Relaxed structures: I4/m Ti5Te4(110) on Fm-3m SrO(100)

2 cells of Ti5Te4(110) on 4 of SrO(100), with [001] along [011]; the film is strained by +1.4% and −2.6% in the plane and +0.6% along its normal. The learned potential PET-MAD placed the film on the substrate, for up to three pairs of terminations. DFT then relaxed up to 6 Å on each side of the interface, with the rest of the substrate held and the rest of the film rigid, and the same atoms of each slab alone.

The interface (28 O, 28 Sr, 16 Te and 20 Ti atoms), relaxed in r2SCAN+rVV10:
92
Lattice="3.6408 0 0 0 14.5632 0 0 0 44.8" pbc="T T F"
Sr 3.64 0 7.196
Sr 3.64 3.641 7.196
Sr 3.64 7.282 7.196
Sr 3.64 10.922 7.196
O 1.819 1.816 7.266
O 1.819 5.457 7.266
O 1.819 9.098 7.266
O 1.819 12.738 7.266
O 3.639 0.001 9.747
Sr 1.821 1.822 9.746
O 3.639 3.642 9.747
Sr 1.821 5.463 9.746
O 3.639 7.283 9.747
Sr 1.821 9.104 9.746
O 3.639 10.924 9.747
Sr 1.821 12.744 9.746
Sr 0 0 12.327
O 1.82 1.82 12.327
Sr 0 3.641 12.327
O 1.82 5.461 12.327
Sr 0 7.282 12.327
O 1.82 9.102 12.327
Sr 0 10.922 12.327
O 1.82 12.743 12.327
O 0 0 14.901
Sr 1.82 1.82 14.901
O 0 3.641 14.901
Sr 1.82 5.461 14.901
O 0 7.282 14.901
Sr 1.82 9.102 14.901
O 0 10.922 14.901
Sr 1.82 12.743 14.901
Sr 0 0 17.476
O 1.82 1.82 17.476
Sr 0 3.641 17.476
O 1.82 5.461 17.476
Sr 0 7.282 17.476
O 1.82 9.102 17.476
Sr 0 10.922 17.476
O 1.82 12.743 17.476
O 0.001 3.66 20.032
Sr 1.822 5.403 20.014
Sr 1.823 9.124 19.998
Sr 1.822 1.825 20.053
O 0.003 7.368 20.073
O 0.003 10.835 20.149
Sr 1.823 12.76 20.067
O 0.002 14.543 20.054
O 1.825 5.489 22.412
O 1.822 1.858 22.473
O 1.825 12.688 22.464
Sr 0.004 7.132 22.56
Sr 0.003 0.056 22.66
Sr 0.001 3.636 22.714
Sr 0.005 11.103 22.817
O 1.834 9.076 23.353
Ti 1.837 8.895 25.227
Te 1.841 14.139 25.636
Te 0.019 6.826 25.656
Ti 0.022 1.585 26.236
Te 0.018 10.75 26.253
Te 1.841 3.646 26.37
Ti 0.021 13.228 27.527
Ti 1.84 6.133 27.636
Ti 0.019 8.419 27.994
Ti 1.841 1.103 28.097
Ti 1.84 10.629 28.375
Ti 0.021 3.494 28.457
Te 1.841 13.191 29.588
Te 0.02 5.962 29.662
Ti 0.02 0.666 30.234
Ti 1.841 7.947 30.234
Te 1.841 2.734 30.424
Te 0.02 10.016 30.424
Te 1.841 6.804 32.762
Te 0.02 14.086 32.762
Ti 1.839 1.591 32.956
Ti 0.019 8.873 32.956
Te 0.019 3.616 33.579
Te 1.839 10.898 33.579
Ti 0.02 6.123 34.75
Ti 1.841 13.405 34.75
Ti 0.021 1.167 35.129
Ti 1.842 8.449 35.129
Ti 1.84 3.467 35.661
Ti 0.02 10.749 35.661
Te 1.839 5.967 36.845
Te 0.018 13.249 36.845
Ti 1.838 0.731 37.097
Ti 0.018 8.012 37.097
Te 0.019 2.728 37.638
Te 1.839 10.01 37.638

The strained slab of I4/m Ti5Te4(110) alone (16 Te and 20 Ti atoms), relaxed in r2SCAN+rVV10:
36
Lattice="3.6408 0 0 0 14.5632 0 0 0 25.6" pbc="T T F"
Te 0.027 6.822 6.777
Te 1.847 14.104 6.777
Ti 0.027 1.531 7.33
Ti 1.847 8.813 7.33
Te 1.847 3.562 7.542
Te 0.027 10.844 7.542
Ti 1.847 6.016 8.741
Ti 0.027 13.298 8.741
Ti 1.847 1.111 9.263
Ti 0.027 8.392 9.263
Ti 0.027 3.45 9.634
Ti 1.847 10.732 9.634
Te 0.027 5.945 10.806
Te 1.847 13.227 10.806
Ti 0.027 0.671 11.438
Ti 1.847 7.952 11.438
Te 1.847 2.739 11.628
Te 0.027 10.021 11.628
Te 1.847 6.809 13.965
Te 0.027 14.091 13.965
Ti 1.846 1.596 14.16
Ti 0.026 8.877 14.16
Te 0.025 3.621 14.782
Te 1.846 10.903 14.782
Ti 0.027 6.128 15.954
Ti 1.848 13.41 15.954
Ti 0.028 1.172 16.333
Ti 1.848 8.454 16.333
Ti 1.847 3.472 16.865
Ti 0.026 10.754 16.865
Te 1.846 5.972 18.049
Te 0.025 13.254 18.049
Ti 1.845 0.736 18.301
Ti 0.024 8.017 18.301
Te 0.026 2.733 18.842
Te 1.846 10.015 18.842
